Relaxed structures: I41/amd Sn(100) on P-31m Ta2N(11-2-1)

6 cells of Sn(100) on 2 of Ta2N(11-2-1), with [001] along [1-100]; the film is strained by −4.3% and −4.3% in the plane and +2.9% along its normal. The learned potential PET-MAD placed the film on the substrate, for up to three pairs of terminations. DFT then relaxed up to 6 Å on each side of the interface, with the rest of the substrate held and the rest of the film rigid, and the same atoms of each slab alone.

The strained slab of I41/amd Sn(100) alone (Sn48), relaxed in r2SCAN+rVV10:
48
Lattice="5.7912 7.076 0 -8.6459 7.076 0 0 0 22.4" pbc="T T F"
Sn -3.147 4.33 6.746
Sn -1.217 6.688 6.745
Sn -7.47 7.868 6.746
Sn 0.713 9.047 6.745
Sn -5.54 10.226 6.748
Sn -3.61 12.585 6.743
Sn -1.712 1.674 6.777
Sn 0.218 4.032 6.779
Sn -6.035 5.212 6.779
Sn 2.149 6.391 6.775
Sn -4.104 7.57 6.776
Sn -2.174 9.929 6.775
Sn -1.816 1.545 9.695
Sn 0.115 3.904 9.696
Sn -3.048 4.449 9.674
Sn -6.139 5.084 9.697
Sn 2.045 6.263 9.694
Sn -1.118 6.808 9.673
Sn -4.208 7.442 9.695
Sn -7.371 7.987 9.674
Sn 0.813 9.167 9.673
Sn -2.278 9.801 9.694
Sn -5.441 10.346 9.675
Sn -3.51 12.705 9.671
Sn -1.77 1.601 12.712
Sn 0.161 3.959 12.712
Sn -3.088 4.397 12.706
Sn -6.093 5.139 12.712
Sn 2.091 6.318 12.712
Sn -1.158 6.756 12.706
Sn -4.162 7.497 12.712
Sn -7.411 7.935 12.706
Sn 0.773 9.114 12.706
Sn -2.232 9.856 12.712
Sn -5.481 10.294 12.706
Sn -3.55 12.652 12.706
Sn -0.01 3.756 15.702
Sn -2.928 4.601 15.698
Sn 1.921 6.115 15.702
Sn -0.998 6.96 15.698
Sn -4.333 7.295 15.702
Sn -7.251 8.139 15.698
Sn 3.851 8.474 15.702
Sn 0.932 9.318 15.698
Sn -2.402 9.653 15.702
Sn -5.321 10.498 15.698
Sn -0.472 12.012 15.702
Sn -3.39 12.856 15.698

The interface (N30Sn48Ta60), relaxed in r2SCAN+rVV10:
138
Lattice="5.7912 7.076 0 -8.6459 7.076 0 0 0 34.56" pbc="T T F"
N -1.072 2.866 6.651
Ta 1.016 3.058 6.7
Ta -4.219 5.482 6.703
Ta 2.999 5.482 6.703
N -4.441 7.57 6.657
N 2.778 7.57 6.657
N -2.499 9.942 6.651
Ta -0.412 10.134 6.7
Ta -0.888 0.732 6.8
Ta -2.315 7.808 6.8
Ta -1.367 5.004 6.997
Ta -6.594 7.435 6.999
Ta 0.624 7.435 6.999
Ta -2.794 12.08 6.997
Ta -3.192 2.621 7.075
Ta -4.619 9.697 7.075
N -4.725 3.872 7.962
N 2.494 3.872 7.962
Ta -0.971 2.764 8.945
Ta -6.231 5.1 8.912
Ta 0.988 5.1 8.912
Ta -2.398 9.84 8.945
Ta -4.327 7.484 8.95
Ta 2.892 7.484 8.95
N -1.156 4.911 9.083
N -6.465 7.241 9.084
N 0.753 7.241 9.084
N -2.584 11.987 9.083
Ta -3.293 4.654 9.309
Ta -8.604 7.043 9.314
Ta -1.385 7.043 9.314
Ta -6.643 9.387 9.307
Ta 0.576 9.387 9.307
Ta -4.721 11.73 9.309
N -1.425 1.171 10.293
N -2.853 8.247 10.293
Ta -2.898 2.372 11.262
Ta -0.968 4.73 11.262
Ta -6.256 7.089 11.262
Ta 0.963 7.089 11.262
Ta -4.325 9.448 11.262
Ta -2.395 11.806 11.262
N -3.106 4.511 11.447
N -6.464 9.229 11.447
N 0.755 9.229 11.447
N -4.534 11.587 11.447
Ta 0.043 1.934 11.633
Ta -5.245 4.293 11.632
Ta 1.974 4.292 11.632
Ta -3.314 6.651 11.633
Ta 3.904 6.651 11.633
Ta -1.384 9.01 11.633
N 0.5 5.501 12.585
N -0.931 12.575 12.585
Ta -2.914 4.349 13.597
Ta -8.184 6.701 13.603
Ta -0.969 6.696 13.601
Ta -6.269 9.071 13.601
Ta 0.979 9.068 13.592
Ta -4.334 11.398 13.595
N 0.245 1.75 13.803
N -3.096 6.49 13.8
N 4.119 6.486 13.773
N -1.182 8.831 13.772
Ta 0.065 3.904 13.928
Ta -5.241 6.241 13.929
Ta 1.982 6.251 13.922
Ta -1.372 10.974 13.921
Ta -1.893 1.559 13.979
Ta -3.333 8.622 13.981
N -3.366 2.782 14.989
N -4.824 9.823 14.994
Ta -4.896 4.008 15.882
Ta 2.318 4.006 15.891
Ta 4.275 6.28 15.89
Ta -0.948 8.716 15.886
Ta 0.404 1.619 15.96
Ta -2.933 6.35 15.956
N -1.187 10.816 16.049
N 0.25 3.774 16.059
N -5.073 6.082 16.058
N 2.168 6.098 16.054
Ta -1.836 3.676 16.194
Ta -5.394 8.148 16.207
Ta 1.958 8.212 16.25
Ta 0.036 5.948 16.253
Ta -3.298 10.611 16.252
Ta -1.461 12.941 16.256
N 5.685 7.049 17.061
N -1.423 7.179 17.055
Sn -2.037 2.18 18.616
Sn -3.964 8.694 18.633
Sn 1.568 2.306 18.72
Sn 3.507 4.556 18.674
Sn -3.35 5.067 18.718
Sn 0.598 9.814 18.666
Sn 1.748 6.993 18.947
Sn -2.124 11.106 18.933
Sn -0.273 4.695 19.016
Sn -6.038 6.447 18.983
Sn 5.397 6.962 19.245
Sn -1.393 7.522 19.227
Sn -1.888 2.589 21.843
Sn 3.192 4.311 21.813
Sn -3.194 5.381 21.849
Sn -4.219 8.587 21.839
Sn 0.689 10.06 21.837
Sn 1.202 1.969 21.856
Sn 0.095 4.915 21.944
Sn -6.109 6.215 21.927
Sn 1.985 7.29 21.859
Sn -2.25 10.932 21.863
Sn 5.013 6.671 22.116
Sn -1.274 7.768 22.118
Sn -1.975 2.517 24.949
Sn -0.044 4.876 24.949
Sn -6.298 6.055 24.949
Sn 1.886 7.235 24.949
Sn -4.367 8.414 24.949
Sn -2.437 10.773 24.949
Sn 1.274 2.08 24.954
Sn 3.205 4.439 24.954
Sn -3.049 5.618 24.954
Sn 5.135 6.797 24.954
Sn -1.118 7.976 24.954
Sn 0.812 10.335 24.954
Sn 1.104 1.877 27.945
Sn -1.815 2.721 27.941
Sn 3.034 4.235 27.945
Sn 0.115 5.08 27.941
Sn -3.219 5.415 27.945
Sn -6.138 6.259 27.941
Sn 4.964 6.594 27.945
Sn 2.046 7.439 27.941
Sn -1.289 7.774 27.945
Sn -4.208 8.618 27.941
Sn 0.641 10.132 27.945
Sn -2.277 10.977 27.941
